Relaxed surfaces of In3TaO7 (C2221)

Miller indices refer to the conventional cell with roughly a = 7.3 Å, b = 10.1 Å, c = 7.2 Å. A slab's termination, or an adsorbate's site, needn't be the most stable one. Unless it was free, the lattice is the bulk crystal's, which may come from another functional.

A (011) slab (24 In, 56 O and 8 Ta atoms), relaxed in r2SCAN with the first 38 atoms held:
88
Lattice="7.4058 0 0 0 12.555 0 0 0 25.9598" pbc="T T F"
O 0 10.452 10.776
O 3.703 4.032 10.876
O 1.534 7.419 10.889
O 6.063 7.575 10.95
In 1.936 9.49 11.38
In 0.329 0 11.503
Ta 3.765 0 11.503
In 5.47 2.998 11.531
In 3.374 6.278 11.503
Ta 7.343 6.278 11.503
In 5.47 9.557 11.476
In 1.936 3.066 11.626
O 6.063 4.98 12.057
O 1.534 5.136 12.118
O 3.703 8.523 12.131
O 0 2.104 12.231
O 2.169 11.59 12.369
O 5.046 11.595 12.536
O 3.703 1.573 12.604
O 0 6.78 13.356
O 1.343 9.313 13.423
O 5.872 9.318 13.59
O 3.703 6.249 13.729
O 5.237 3.217 13.842
O 0 12.384 13.829
O 2.36 3.373 13.903
In 5.639 5.287 14.333
In 1.767 5.355 14.429
Ta 3.64 2.075 14.456
In 7.077 2.075 14.456
Ta 0.062 8.353 14.456
In 4.032 8.353 14.456
In 1.767 11.351 14.484
In 5.639 11.418 14.58
O 2.36 0.778 15.01
O 5.237 0.934 15.071
O 0 4.321 15.084
O 3.703 10.456 15.184
O 0.01 2.461 7.426
O 1.358 5.433 7.559
O 5.782 5.289 7.832
O 5.268 11.577 7.752
O 2.828 9.051 7.926
O 2.475 12.004 7.868
O 3.77 2.254 8.045
Ta 0.097 4.213 8.297
O 0.015 8.43 8.262
In 5.728 1.294 8.399
Ta 3.646 10.666 8.376
In 1.801 1.378 8.548
In 1.783 7.264 8.542
In 6.942 10.545 8.683
In 4.125 4.206 8.778
In 5.694 7.278 8.821
O 0.015 0.116 9.161
O 3.707 6.409 9.334
O 5.151 9.441 9.296
O 5.991 3.219 9.494
O 1.399 3.352 9.487
O 0.001 5.597 9.754
O 3.297 10.94 10.256
O 5.017 0.761 10.361
O 2.143 1.027 10.686
O 5.846 7.326 15.274
O 1.315 7.592 15.599
O 7 9.968 15.704
O 3.704 2.756 16.206
O 5.102 5.001 16.473
O 2.288 5.134 16.465
O 0.004 1.944 16.626
O 1.449 11.467 16.664
O 3.718 8.237 16.799
In 1.992 1.075 17.138
In 0.422 4.147 17.182
In 3.239 10.363 17.277
In 5.486 1.089 17.418
In 5.504 6.975 17.412
In 2.025 7.058 17.561
Ta 7.348 10.242 17.584
Ta 3.8 4.14 17.663
O 3.718 12.478 17.698
O 0.068 6.099 17.915
O 6.531 11.857 18.034
O 2.079 3.064 18.127
O 6.178 8.904 18.091
O 1.565 9.331 18.208
O 5.061 2.92 18.401
O 3.713 5.892 18.534

A (021) slab (18 In, 42 O and 6 Ta atoms), relaxed in r2SCAN with the first 23 atoms held:
66
Lattice="7.4058 0 0 -3.7029 8.8595 0 0 0 28.2575" pbc="T T F"
O 1.343 3.538 12.276
O 5.872 3.598 12.432
O 2.36 7.857 12.432
O -2.169 8.024 12.438
In 1.767 5.813 12.597
In -1.767 5.909 12.665
O 0 1.128 13.057
O 3.703 0.752 13.586
Ta 0.062 2.977 13.57
In 4.032 2.977 13.57
O 3.703 5.203 13.555
O 0 4.827 14.083
In 5.639 0.046 14.476
In 1.767 0.142 14.544
O 5.872 2.357 14.708
O 1.534 6.79 14.703
O -1.343 6.957 14.709
O 1.343 2.417 14.864
O 3.703 8.245 15.506
Ta -0.062 5.919 15.663
In 3.374 5.919 15.663
O 3.703 3.592 15.82
O 5.046 0.561 16.461
O 0.098 0.264 7.597
O 2.141 6.368 8.3
O -1.991 6.306 8.392
In -2.007 8.418 8.624
In 2.168 8.488 8.609
O 3.71 3.707 8.942
Ta 3.781 5.592 9.228
O 0.101 8.222 9.272
O -0.011 3.837 9.618
In 0.284 5.918 9.551
O 3.732 7.56 10.036
In 1.962 3.091 10.314
O 1.597 0.904 10.378
O 6.123 1.052 10.363
In 5.494 3.153 10.39
O 2.219 5.309 10.576
O 4.891 5.277 10.766
O 3.73 2.293 11.378
In 3.404 0.099 11.494
Ta 3.651 8.838 11.454
O -0.012 6.638 11.63
O 2.283 0.619 16.546
O -1.342 4.887 16.651
In 2.009 2.791 16.791
In 5.47 2.761 16.767
O 1.548 4.939 16.815
O 0.125 7.181 17.035
In -3.25 8.789 17.524
O 3.703 6.675 17.607
O 0.091 2.069 17.724
Ta 3.801 0.024 17.944
O 3.442 1.94 18.442
In -1.949 5.892 18.658
In 1.847 6.147 18.722
O 5.361 3.574 18.848
O -1.591 8.077 18.763
O 1.497 8.234 19.017
O -0.009 5.416 19.405
In -0.1 3.338 19.499
O 3.504 5.211 19.744
Ta 3.562 3.266 19.977
O 1.696 3.019 20.301
O 4.458 2.752 21.374
